Relaxed structures from a DFT study of interstitial H near the interface of SiO2 on Si0.75Ge0.25(001) strained to Si

They can include metastable forms and reference structures, such as a clean host or a free molecule. Learned potentials proposed many of the starting structures, and made any amorphous part.

A periodic cell (Ge40H13O138Si226, charge +1), relaxed in HSE06:
417
Lattice="10.8886 10.8886 0 -10.8886 10.8886 0 0.5327 0.1803 30.2467" pbc="T T T"
O -8.062 8.192 0.179
O 2.827 8.191 0.175
O -2.553 2.709 0.275
O -2.558 13.6 0.272
Si 1.671 7.097 0.611
Si -6.941 9.311 0.649
Si 3.942 9.315 0.648
Si -6.474 15.012 0.641
Si 4.417 15.011 0.639
Si 1.668 17.986 0.61
Si -9.596 12.153 0.721
Si 1.293 12.152 0.708
Si -3.42 7.374 0.785
Si -1.73 9.109 0.761
Si -3.631 12.454 0.775
Si 7.258 12.452 0.772
Si -3.424 18.261 0.779
Si -1.732 19.993 0.756
Si -1.434 3.776 0.852
Si -1.44 14.666 0.851
Si 2.835 5.423 1.863
Si 2.831 16.307 1.857
Si -2.557 5.519 1.987
Si -5.294 8.198 1.958
Si 0.106 8.205 1.978
Si 5.593 8.202 1.951
Si -8.056 10.917 1.986
Si 2.827 10.917 1.983
Si -2.561 16.408 1.985
Si 0.102 19.09 1.976
Si 8.304 10.848 2.101
Si -2.582 10.853 2.107
Si -5.203 13.656 2.057
Si 5.686 13.653 2.055
Si 0.07 2.608 2.182
Si 0.065 13.491 2.172
Si 1.521 4.07 3.318
Si -6.676 6.775 3.266
Si 4.217 6.784 3.268
Si -9.41 9.545 3.35
Si -6.669 12.294 3.325
Si 4.217 12.289 3.318
Si 1.516 14.951 3.31
Si -3.887 4.143 3.398
Si -1.177 6.808 3.379
Si 6.865 9.549 3.406
Si -4.02 9.55 3.41
Si 1.481 9.551 3.355
Si -3.886 15.037 3.401
Si -1.182 17.694 3.378
Si -1.259 12.176 3.522
Si 9.625 12.171 3.516
Si -8.011 8.167 4.66
Si -2.577 8.189 4.713
Si 2.884 8.176 4.665
Si -8.002 13.649 4.715
Si 2.881 13.639 4.706
Ge -5.34 16.345 4.746
Ge 0.154 16.294 4.748
Ge 5.542 16.333 4.744
Si -2.584 19.074 4.71
Si -2.572 2.754 4.778
Ge 0.158 5.413 4.754
Ge 0.143 10.832 4.844
Ge -5.367 10.916 4.782
Ge 5.517 10.913 4.778
Si -2.566 13.65 4.782
Ge 0.132 21.709 4.836
Ge -3.935 6.837 6.138
Ge 1.548 6.834 6.128
Si -6.72 9.502 6.125
Si 4.172 9.509 6.14
Ge -9.363 12.283 6.145
Si -6.683 14.975 6.149
Si 4.194 14.955 6.14
Ge 1.541 17.711 6.126
Si -1.216 4.063 6.163
Si -1.259 9.485 6.182
Ge -3.946 12.3 6.171
Ge 1.536 12.29 6.168
Ge 6.933 12.294 6.169
Si -1.211 14.956 6.175
Ge -3.933 17.733 6.153
Si -1.273 20.366 6.181
Si 0.129 2.731 7.544
Si -2.571 5.427 7.51
Si 2.888 5.453 7.536
Si -5.338 8.196 7.514
Si 0.132 8.164 7.524
Si 5.557 8.207 7.534
Si -8.031 10.869 7.516
Si -2.574 10.891 7.535
Si 2.871 10.874 7.544
Si 8.295 10.88 7.536
Si 5.546 13.64 7.539
Si -5.326 13.657 7.539
Si -2.565 16.325 7.524
Si 2.873 16.312 7.526
Si 0.116 19.037 7.517
Si 0.137 13.633 7.565
Si -6.691 12.273 8.841
Si 1.522 4.076 8.869
Si -1.23 6.804 8.857
Si 4.214 6.844 8.904
Si -3.949 9.533 8.865
Si 1.499 9.515 8.886
Si 6.932 9.54 8.907
Si -1.237 12.269 8.907
Si 4.209 12.269 8.89
Si 9.633 12.264 8.889
Si -3.921 14.975 8.889
Si 1.518 14.973 8.915
Si 6.947 14.969 8.869
Si -1.229 17.693 8.89
Si 4.21 17.695 8.867
Si 1.487 20.392 8.855
Ge 0.132 5.427 10.241
Si -2.581 8.166 10.205
Ge -5.336 10.917 10.227
Si -7.996 13.632 10.232
Si 2.845 19.044 10.219
Si -2.579 19.061 10.241
Ge 0.105 21.743 10.246
Si 2.869 8.208 10.286
Ge 0.124 10.87 10.281
Ge 5.558 10.914 10.308
Si -2.57 13.645 10.286
Si 2.889 13.626 10.273
Si 8.28 13.63 10.261
Ge -5.293 16.344 10.273
Ge 0.124 16.328 10.307
Ge 5.581 16.326 10.266
Si -1.268 4.095 11.621
Si -6.691 9.499 11.559
Si -1.279 9.482 11.622
Ge -9.357 12.254 11.609
Si -6.659 14.961 11.647
Ge -3.909 6.833 11.668
Ge 1.517 6.803 11.671
Si 9.622 9.498 11.652
Si 4.184 9.564 11.709
Ge -3.974 12.299 11.677
Ge 1.546 12.255 11.681
Ge 6.932 12.317 11.749
Si -1.234 14.967 11.714
Si 4.224 14.964 11.674
Ge -3.904 17.726 11.705
Ge 1.523 17.729 11.723
Si 0.112 2.741 12.917
Si 2.938 5.434 13.037
Si 0.056 8.13 13.002
Si -5.334 8.231 12.966
Si 5.579 8.232 13.035
Si -8.01 10.813 12.951
Si -2.65 10.819 12.973
Si 8.301 10.842 13.044
Si 0.157 13.61 13.036
Si -2.556 5.438 13.065
Si -5.339 13.679 13.105
Si -2.559 16.335 13.117
Si 2.923 16.318 13.068
Si 0.066 19.082 13.077
Si 2.865 10.901 13.15
Si 5.524 13.685 13.161
Si -1.267 12.177 14.23
Si 1.473 4.072 14.266
Si 1.424 9.437 14.338
Si -6.667 12.141 14.318
Si 9.695 12.257 14.285
Si 4.268 6.864 14.391
Si -4.008 9.519 14.397
Si 6.925 9.54 14.448
Si 1.563 14.938 14.397
Si 4.27 17.782 14.353
Si 1.495 20.431 14.37
Si -1.26 6.827 14.458
Si -3.932 15.014 14.503
Si 6.96 15.052 14.471
Si -1.228 17.718 14.504
Si 4.183 12.315 14.568
Si 2.649 2.47 15.509
Si 0.001 10.766 15.598
Si 0.245 0.144 15.688
Ge 0.207 5.435 15.744
Si 2.824 8.155 15.716
Si -2.501 13.544 15.662
Si 8.352 13.573 15.668
Si 2.832 19.056 15.704
Ge -5.12 5.762 15.839
Si -2.638 8.223 15.802
Si 8.348 8.278 15.839
Ge 0.216 16.305 15.792
Ge 5.686 5.653 15.896
Ge -5.319 10.913 15.862
Ge 5.599 10.926 15.903
Si 3.011 13.861 15.952
O 1.055 11.787 16.321
O 1.39 1.459 16.385
O -7.392 14.042 16.719
Si -0.927 3.758 16.948
Si -0.818 14.524 16.955
Si 1.784 6.58 17.103
Si -6.915 9.623 17.093
Si 3.983 9.62 17.1
Si -1.515 9.789 17.084
Si 9.543 9.881 17.125
Si -3.62 12.098 17.096
Si 7.31 12.084 17.138
Si 4.202 15.499 17.07
Si 1.813 17.471 17.107
Si 4.143 4.547 17.287
O 2.302 13.527 17.45
Ge -3.969 7.196 17.515
Ge 6.945 7.17 17.497
Si 0.794 12.914 17.455
O -2.578 10.937 17.615
O 8.425 10.973 17.618
O 3.03 16.512 17.63
Si 0.686 2.316 17.747
O 2.911 5.535 17.679
H -7.878 10.56 17.741
H 3.041 10.549 17.779
H -1.395 4.235 18.254
O -4.164 12.993 18.346
H -1.282 14.917 18.295
O 5.016 14.881 18.333
H 1.813 2.978 18.409
O 1.031 7.239 18.377
O -0.951 9.001 18.407
O 6.83 12.949 18.43
O 1.101 18.12 18.415
O -0.821 19.928 18.423
Si -5.562 8.586 18.641
Si 5.352 8.571 18.627
O -5.882 15.036 18.585
O 0.088 1.176 18.738
O 0.286 12.144 18.781
Si 6.302 14.316 19.117
O -3.378 4.511 19.204
O -1.334 6.466 19.217
Si -0.296 7.718 19.156
Si -4.554 14.323 19.175
O -3.311 15.367 19.217
O -1.31 17.369 19.175
Si -0.24 18.594 19.165
Si -2.907 6.062 19.421
Si -2.873 16.933 19.41
O 5.947 9.849 19.485
O -4.974 9.869 19.489
O 4.746 7.534 19.749
O -6.159 7.552 19.77
Si -0.039 1.211 20.367
Si 0.012 12.159 20.37
O 0.164 8.192 20.625
O 5.804 13.988 20.596
O -1.576 12.085 20.735
O -4.975 13.888 20.652
O 0.162 19.026 20.664
O 0.69 2.567 20.827
O 9.287 12.076 20.802
O -10.221 10.762 20.938
O 0.639 13.529 20.912
O -3.146 6.362 21.007
Si -5.255 10.396 21.001
Si 5.618 10.397 20.982
O 0.697 10.819 20.98
O 4.637 11.672 21.026
O -3.123 17.24 20.995
O -6.268 11.646 21.085
O -7.612 13.855 21.197
O 3.228 13.848 21.258
Si -6.339 7.661 21.384
Si 4.543 7.655 21.358
Si -6.17 13.208 21.494
Si 4.688 13.228 21.472
O 1.58 4.925 21.629
Si 0.051 9.471 21.609
O -3.852 10.888 21.596
O 7.011 10.855 21.634
O 1.58 15.868 21.65
Si 0.032 20.321 21.619
O 3.025 7.223 21.688
O 3.024 18.163 21.734
Si 1.791 3.309 21.754
O -5.943 9.174 21.815
O 4.881 9.188 21.775
Si 1.759 14.25 21.813
O -1.528 9.732 21.867
O 9.34 9.695 21.864
Si 8.564 11.112 21.901
Si -2.298 11.153 21.86
O -5.389 6.645 22.187
O 5.522 6.68 22.18
Si -3.889 6.113 22.433
Si -3.874 17.012 22.422
Si 2.31 6.05 22.54
Si 2.311 16.977 22.571
O -3.908 4.55 22.871
O -3.923 15.453 22.871
O 0.795 9.167 22.997
O -5.717 13.438 23.027
O 5.2 13.418 22.994
O 0.778 20.072 23.015
O 1.534 2.743 23.238
O 8.73 11.799 23.338
O -2.157 11.86 23.293
O 1.494 13.726 23.311
O 3.453 5.246 23.35
O 3.45 16.155 23.367
O 1.308 6.687 23.622
O -3.231 6.963 23.639
O -3.198 17.858 23.622
O 1.316 17.605 23.666
Si -4.702 14.405 23.844
Si 6.192 14.388 23.832
H 1.946 3.159 24
H 1.94 14.132 24.058
Si 0.645 8.057 24.159
Si 0.647 18.975 24.193
O -0.897 7.758 24.434
O -0.891 18.673 24.483
Si -2.806 12.112 24.741
O 7.194 13.449 24.673
O -3.695 13.462 24.674
Si 8.067 12.093 24.771
Si 3.897 5.121 24.888
Si -2.315 7.236 24.945
O 5.322 15.247 24.891
O -5.565 15.266 24.905
Si 3.91 16.015 24.897
Si -2.314 18.127 24.951
O -3.707 10.821 25.166
O 7.15 10.815 25.194
O 2.727 4.202 25.539
O 1.328 8.586 25.503
O 1.342 19.527 25.519
O 4.02 6.575 25.562
O 2.736 15.108 25.558
O 4.054 17.467 25.571
O -2.139 5.844 25.765
O 9.291 12.34 25.791
O -1.578 12.354 25.758
O -2.142 16.728 25.759
O -2.922 8.394 25.909
O 7.94 8.379 25.915
O -5.442 8.832 25.965
O 5.422 8.822 25.971
H 2.786 10.581 26.043
H -8.07 10.614 26.078
Si -4.006 9.572 26.165
Si 6.859 9.557 26.18
O 0.748 2.691 26.397
O 0.755 13.589 26.407
Si 2.109 9.426 26.643
Si -6.347 7.671 26.661
Si 4.515 7.658 26.66
Si -8.751 9.455 26.664
Si 2.022 3.574 26.849
Si -0.742 2.249 26.895
Si -0.739 13.141 26.883
Si 2.028 14.469 26.86
O -1.526 3.633 27.232
Si -1.912 5.212 27.238
O -1.531 14.519 27.227
Si -1.916 16.097 27.233
O -7.646 8.417 27.277
O 3.217 8.403 27.277
O -7.777 13.528 27.582
O 3.119 13.529 27.585
O -3.973 10.202 27.662
O 6.901 10.179 27.68
O -5.588 15.039 27.665
O 5.301 15.052 27.663
O 1.612 4.79 27.816
O -5.501 6.843 27.777
O 5.365 6.827 27.769
O 1.061 9.961 27.755
O 1.617 15.682 27.83
O 1.093 20.868 27.785
O -0.709 16.933 27.947
O -0.706 6.047 27.953
O -5.537 12.344 28.007
O 5.366 12.351 27.995
O -3.293 16.28 28.049
O -0.538 1.203 28.121
O -3.287 5.389 28.057
O -0.551 12.085 28.103
Si -6.33 13.724 28.267
Si 4.569 13.729 28.261
Si -4.873 16.342 28.333
Si 6.022 16.349 28.337
Si -4.738 11.135 28.74
Si 6.146 11.137 28.742
Si 0.582 5.541 28.801
Si 0.128 10.775 28.793
Si 11.023 10.779 28.81
Si 0.578 16.435 28.802
O -0.968 9.758 29.431
O 9.924 9.752 29.425
O 1.398 6.729 29.529
O 1.39 17.627 29.527
H -3.168 7.315 29.599
O -5.773 10.202 29.564
O 5.099 10.222 29.569
H -3.172 18.199 29.594
O -3.669 11.84 29.717
O 7.222 11.84 29.713
O -6.493 14.041 29.848
O 4.41 14.037 29.844
O 0.03 4.472 29.868
O 0.024 15.368 29.87
O -5.113 16.26 29.94
O 5.777 16.264 29.943
H 2.373 2.378 29.985
H 2.384 13.28 29.992
O -9.932 11.235 30.12
O 0.976 11.239 30.083

A periodic cell (Ge40H13O138Si226, charge -1), relaxed in HSE06:
417
Lattice="10.8886 10.8886 0 -10.8886 10.8886 0 0.5327 0.1803 30.2467" pbc="T T T"
O -8.065 8.192 0.169
O 2.826 8.192 0.178
O -2.555 2.711 0.279
O -2.56 13.596 0.269
Si 1.67 7.099 0.622
Si -6.944 9.312 0.643
Si 4.419 15.011 0.642
Si 1.666 17.985 0.607
Si 3.941 9.315 0.654
Si -9.593 12.156 0.725
Si 1.291 12.158 0.717
Si -6.469 15.008 0.659
Si -3.421 7.374 0.785
Si -1.73 9.108 0.761
Si -3.633 12.45 0.777
Si 7.258 12.457 0.786
Si -1.443 14.665 0.848
Si -3.423 18.265 0.778
Si -1.73 19.998 0.755
Si -1.436 3.778 0.859
Si 2.832 5.419 1.867
Si 2.83 16.306 1.855
Si -2.56 5.519 1.992
Si -5.297 8.199 1.953
Si 0.103 8.203 1.983
Si 5.592 8.2 1.954
Si -8.057 10.914 1.987
Si 2.823 10.916 1.987
Si -2.563 16.407 1.981
Si 0.101 19.089 1.974
Si -2.585 10.848 2.106
Si 8.303 10.848 2.107
Si -5.201 13.648 2.068
Si 5.683 13.655 2.064
Si 0.066 2.604 2.186
Si 0.062 13.495 2.176
Si 1.518 4.066 3.323
Si -6.677 6.776 3.264
Si 4.214 6.78 3.271
Si -6.672 12.288 3.331
Si 4.213 12.287 3.324
Si 1.514 14.953 3.312
Si -3.888 4.145 3.406
Si -1.18 6.805 3.385
Si -9.412 9.544 3.351
Si -4.024 9.548 3.41
Si 1.477 9.547 3.358
Si 6.863 9.546 3.41
Si -3.885 15.034 3.403
Si -1.184 17.692 3.376
Si -1.263 12.172 3.519
Si 9.623 12.169 3.523
Si -8.014 8.164 4.66
Si -2.584 8.185 4.715
Si 2.878 8.168 4.666
Si -8.006 13.642 4.72
Si 2.875 13.637 4.709
Ge -5.345 16.337 4.747
Ge 0.15 16.293 4.748
Ge 5.539 16.336 4.747
Si -2.588 19.069 4.712
Si -2.575 2.751 4.784
Ge 0.154 5.407 4.759
Ge 0.132 10.824 4.843
Ge -5.37 10.91 4.786
Ge 5.513 10.909 4.782
Si -2.571 13.643 4.781
Ge 0.131 21.706 4.84
Ge -3.938 6.837 6.146
Ge 1.544 6.826 6.135
Si -6.726 9.498 6.13
Si 4.165 9.5 6.139
Si 4.19 14.955 6.139
Ge 1.537 17.709 6.126
Si -1.218 4.057 6.17
Si -1.268 9.479 6.186
Ge -9.366 12.277 6.154
Ge -3.952 12.296 6.174
Ge 1.524 12.28 6.162
Ge 6.93 12.29 6.173
Si -1.218 14.948 6.17
Si -6.688 14.966 6.153
Ge -3.939 17.725 6.152
Si -1.276 20.36 6.182
Si -2.574 5.423 7.515
Si 2.881 5.44 7.543
Si -5.344 8.194 7.521
Si 0.122 8.155 7.527
Si 5.546 8.195 7.532
Si -8.035 10.861 7.525
Si -2.586 10.883 7.541
Si 2.857 10.865 7.537
Si 8.293 10.874 7.538
Si -5.334 13.646 7.545
Si 5.541 13.64 7.537
Si -2.574 16.31 7.52
Si 2.868 16.31 7.526
Si 0.112 19.032 7.519
Si 0.125 2.724 7.554
Si 0.125 13.62 7.558
Si 1.521 4.063 8.882
Si -1.23 6.793 8.869
Si 4.208 6.829 8.909
Si -3.965 9.535 8.88
Si 1.489 9.504 8.886
Si 6.923 9.528 8.896
Si -6.698 12.266 8.854
Si -1.253 12.266 8.909
Si 4.194 12.264 8.872
Si 9.632 12.252 8.897
Si -3.931 14.966 8.893
Si 1.509 14.958 8.897
Si 6.946 14.962 8.872
Si -1.236 17.677 8.877
Si 4.202 17.695 8.872
Si 1.479 20.387 8.863
Si -2.59 8.161 10.205
Si -2.588 19.044 10.222
Si 2.84 19.041 10.228
Ge 0.13 5.411 10.258
Si 2.856 8.192 10.286
Ge -5.355 10.912 10.255
Ge 0.115 10.868 10.275
Ge 5.543 10.914 10.28
Si -8.005 13.614 10.253
Si -2.594 13.63 10.297
Si 2.88 13.621 10.261
Si 8.28 13.624 10.263
Ge -5.307 16.324 10.286
Ge 0.118 16.305 10.284
Ge 5.576 16.323 10.263
Ge 0.102 21.734 10.263
Si -1.251 4.06 11.641
Si -6.725 9.509 11.594
Si -1.29 9.487 11.616
Ge -9.359 12.237 11.637
Si -1.282 20.354 11.637
Ge -3.915 6.827 11.669
Ge 1.526 6.78 11.691
Si 4.175 9.566 11.683
Ge -4.011 12.312 11.713
Ge 1.538 12.254 11.675
Ge 6.922 12.295 11.723
Si -6.668 14.943 11.672
Si -1.245 14.959 11.702
Si 4.219 14.954 11.664
Ge -3.911 17.716 11.696
Ge 1.507 17.701 11.698
Si 0.095 2.687 12.963
Si 0.05 8.132 12.982
Si -5.345 8.225 12.964
Si 5.566 8.237 13.005
Si -8.07 10.773 13.018
Si -2.666 10.817 12.973
Si 8.287 10.829 13.006
Si 0.147 13.608 13.03
Si 0.061 19.038 13.048
Si -2.554 5.427 13.051
Si 2.922 5.392 13.077
Si 2.864 10.9 13.135
Si 5.527 13.674 13.137
Si -2.574 16.312 13.109
Si 2.919 16.31 13.052
Si -5.399 13.652 13.176
Si -1.287 12.184 14.227
Si 1.482 3.997 14.313
Si 1.417 9.441 14.319
Si 9.741 12.101 14.285
Si -1.263 6.833 14.434
Si 4.272 6.883 14.371
Si -4.027 9.52 14.401
Si 6.925 9.526 14.416
Si -6.778 12.138 14.402
Si 1.559 14.935 14.387
Si 6.982 15.014 14.449
Si 4.258 17.776 14.35
Si 1.349 20.43 14.392
Si -3.962 15.043 14.519
Si -1.248 17.704 14.482
Si 4.194 12.305 14.552
Si -0.012 10.765 15.58
Si 8.406 13.51 15.572
Si 2.739 2.592 15.741
Ge 0.2 5.438 15.688
Si 2.824 8.169 15.696
Si -2.526 13.554 15.659
Si 2.788 19.067 15.655
Si 0.344 0.226 15.787
Ge -5.107 5.736 15.808
Si -2.645 8.218 15.785
Si 8.39 8.321 15.817
Ge 0.211 16.307 15.779
Ge 5.827 5.862 15.887
Ge -5.345 10.907 15.864
Ge 5.629 10.929 15.885
Si 3.017 13.853 15.931
O -6.862 14.4 16.195
O 1.05 11.773 16.311
Si -0.927 3.747 16.856
Si -0.821 14.52 16.936
Si 9.618 9.91 17.01
Si 1.783 6.567 17.051
Si -6.951 9.605 17.077
Si 3.998 9.631 17.073
Si -1.526 9.785 17.068
Si -3.639 12.095 17.094
Si 7.374 12.083 17.099
Si 4.219 15.485 17.052
Si 1.834 17.469 17.08
O 2.127 2.286 17.233
Si 4.309 4.74 17.195
Si 0.794 12.914 17.431
O 2.303 13.519 17.428
Ge -3.969 7.176 17.495
Ge 7.035 7.29 17.507
O 2.941 5.538 17.593
O -2.578 10.941 17.61
O 8.46 10.959 17.584
O 3.045 16.498 17.605
H -7.887 10.544 17.754
H 3.062 10.558 17.765
Si 0.772 2.71 18.024
H -1.623 4.366 17.986
O 1.044 7.221 18.345
H -1.27 14.899 18.287
O 5.029 14.871 18.325
O -0.792 19.911 18.335
O -0.941 8.994 18.386
O -4.157 13.004 18.353
O 6.871 12.956 18.386
O 1.136 18.098 18.407
O -5.869 15.08 18.539
Si -5.575 8.57 18.608
Si 5.37 8.603 18.613
O 0.298 12.154 18.772
O 0.177 1.447 18.88
H 1.191 3.762 18.98
Si -0.278 7.707 19.123
Si 6.321 14.296 19.095
Si -4.561 14.357 19.142
O -1.276 17.354 19.149
Si -0.225 18.604 19.103
O -1.321 6.465 19.223
O -3.308 15.394 19.198
O -3.384 4.508 19.252
Si -2.897 6.058 19.407
Si -2.845 16.956 19.383
O -4.981 9.859 19.46
O 5.919 9.881 19.507
O 4.757 7.547 19.727
O -6.143 7.542 19.768
Si 0.02 12.163 20.355
Si -0.062 1.263 20.455
O 0.198 8.191 20.592
O -5.012 13.945 20.623
O 5.813 13.928 20.568
O 0.15 19.028 20.619
O -1.566 12.084 20.726
O 9.239 12.06 20.814
O -10.268 10.759 20.931
O 0.641 13.529 20.916
O -3.143 6.394 20.994
Si -5.252 10.402 20.963
Si 5.587 10.392 21.008
O 0.706 10.822 20.967
O -3.08 17.25 20.982
O -6.244 11.667 21.058
O 4.592 11.656 21.079
O 0.596 2.525 21.19
O -7.645 13.832 21.239
O 3.234 13.868 21.244
Si 4.55 7.638 21.333
Si -6.329 7.675 21.373
Si -6.175 13.227 21.475
Si 4.684 13.224 21.464
Si 0.065 9.463 21.573
O -3.843 10.876 21.568
Si -0.005 20.308 21.579
O 3.04 7.182 21.674
O 6.971 10.847 21.685
O 1.58 15.874 21.655
O 3.037 18.166 21.734
O 1.57 4.896 21.762
O -5.951 9.196 21.794
O 4.859 9.166 21.786
O -1.518 9.714 21.827
O 9.299 9.66 21.846
Si -2.29 11.134 21.831
Si 1.765 14.256 21.804
Si 1.805 3.283 21.919
Si 8.536 11.084 21.902
O 5.545 6.67 22.147
O -5.375 6.681 22.207
Si -3.873 6.138 22.416
Si -3.846 17.02 22.394
Si 2.342 6.047 22.586
Si 2.321 16.983 22.565
O -3.903 4.573 22.855
O -3.888 15.462 22.862
O 0.796 9.168 22.973
O 5.196 13.445 22.985
O -5.69 13.452 23.006
O 0.739 20.054 22.983
O -2.142 11.818 23.279
O 1.514 13.726 23.306
O 1.72 2.756 23.437
O 3.508 5.27 23.39
O 8.741 11.748 23.351
O 3.459 16.155 23.362
O -3.192 6.973 23.627
O -3.189 17.869 23.61
O 1.376 6.725 23.68
O 1.334 17.608 23.671
Si -4.67 14.409 23.821
Si 6.203 14.405 23.811
H 1.969 14.136 24.046
H 2.168 3.225 24.144
Si 0.673 8.091 24.164
Si 0.649 18.979 24.175
O -0.861 7.767 24.462
O -0.875 18.65 24.514
O -3.662 13.456 24.644
O 7.215 13.46 24.639
Si -2.788 12.1 24.72
Si 8.077 12.1 24.765
Si 3.959 5.13 24.92
Si -2.29 7.245 24.94
O -5.513 15.259 24.914
O 5.341 15.255 24.887
Si 3.924 16.015 24.888
Si -2.316 18.13 24.945
O -3.7 10.822 25.167
O 7.146 10.844 25.227
O 1.353 8.672 25.491
O 1.358 19.562 25.484
O 2.787 4.224 25.59
O 4.083 6.581 25.594
O 2.754 15.106 25.557
O 4.06 17.466 25.567
O -1.559 12.345 25.739
O -2.126 5.851 25.763
O 9.303 12.364 25.782
O -2.173 16.731 25.763
O -2.911 8.397 25.905
O 7.942 8.394 25.903
O -5.433 8.829 25.965
O 5.428 8.848 26.01
H -8.055 10.634 26.092
H 2.844 10.616 26.114
Si -3.998 9.572 26.162
Si 6.871 9.574 26.197
O 0.761 2.718 26.412
O 0.764 13.588 26.404
Si -8.747 9.467 26.649
Si -6.346 7.671 26.656
Si 4.537 7.673 26.694
Si 2.135 9.455 26.664
Si -0.731 2.264 26.892
Si 2.039 3.588 26.872
Si -0.733 13.137 26.869
Si 2.038 14.468 26.855
O -1.522 3.642 27.236
Si -1.907 5.221 27.236
O -1.531 14.514 27.206
Si -1.921 16.092 27.227
O -7.648 8.42 27.262
O 3.218 8.398 27.29
O -7.777 13.527 27.61
O 3.126 13.528 27.583
O -3.971 10.203 27.661
O 6.926 10.181 27.703
O 5.309 15.048 27.662
O -5.599 15.057 27.679
O 1.623 4.805 27.835
O -5.509 6.842 27.778
O 5.386 6.848 27.81
O 1.075 9.972 27.773
O 1.622 15.68 27.825
O 1.088 20.866 27.77
O -0.706 16.925 27.932
O -3.286 5.4 28.048
O -0.703 6.055 27.956
O 5.371 12.346 27.996
O -5.526 12.353 28.002
O -0.532 1.208 28.111
O -0.552 12.085 28.094
O -3.288 16.264 28.063
Si -6.323 13.729 28.278
Si 4.576 13.726 28.262
Si 6.023 16.35 28.336
Si -4.865 16.347 28.356
Si -4.737 11.136 28.738
Si 0.581 5.55 28.812
Si 0.126 10.782 28.798
Si 11.029 10.784 28.802
Si 6.152 11.137 28.753
Si 0.577 16.429 28.796
O -0.969 9.76 29.428
O 9.929 9.762 29.424
O 1.39 6.741 29.538
O 1.387 17.623 29.523
H -3.165 7.313 29.598
O -5.78 10.207 29.555
O 5.099 10.22 29.57
H -3.171 18.207 29.592
O -3.669 11.836 29.717
O 7.218 11.848 29.726
O 4.415 14.036 29.842
O 0.025 4.477 29.871
O -6.476 14.034 29.86
O 0.018 15.361 29.858
O 5.781 16.261 29.941
H 2.38 2.393 30.002
H 2.387 13.279 29.996
O -5.102 16.255 29.961
O -9.914 11.243 30.101
O 0.962 11.254 30.091
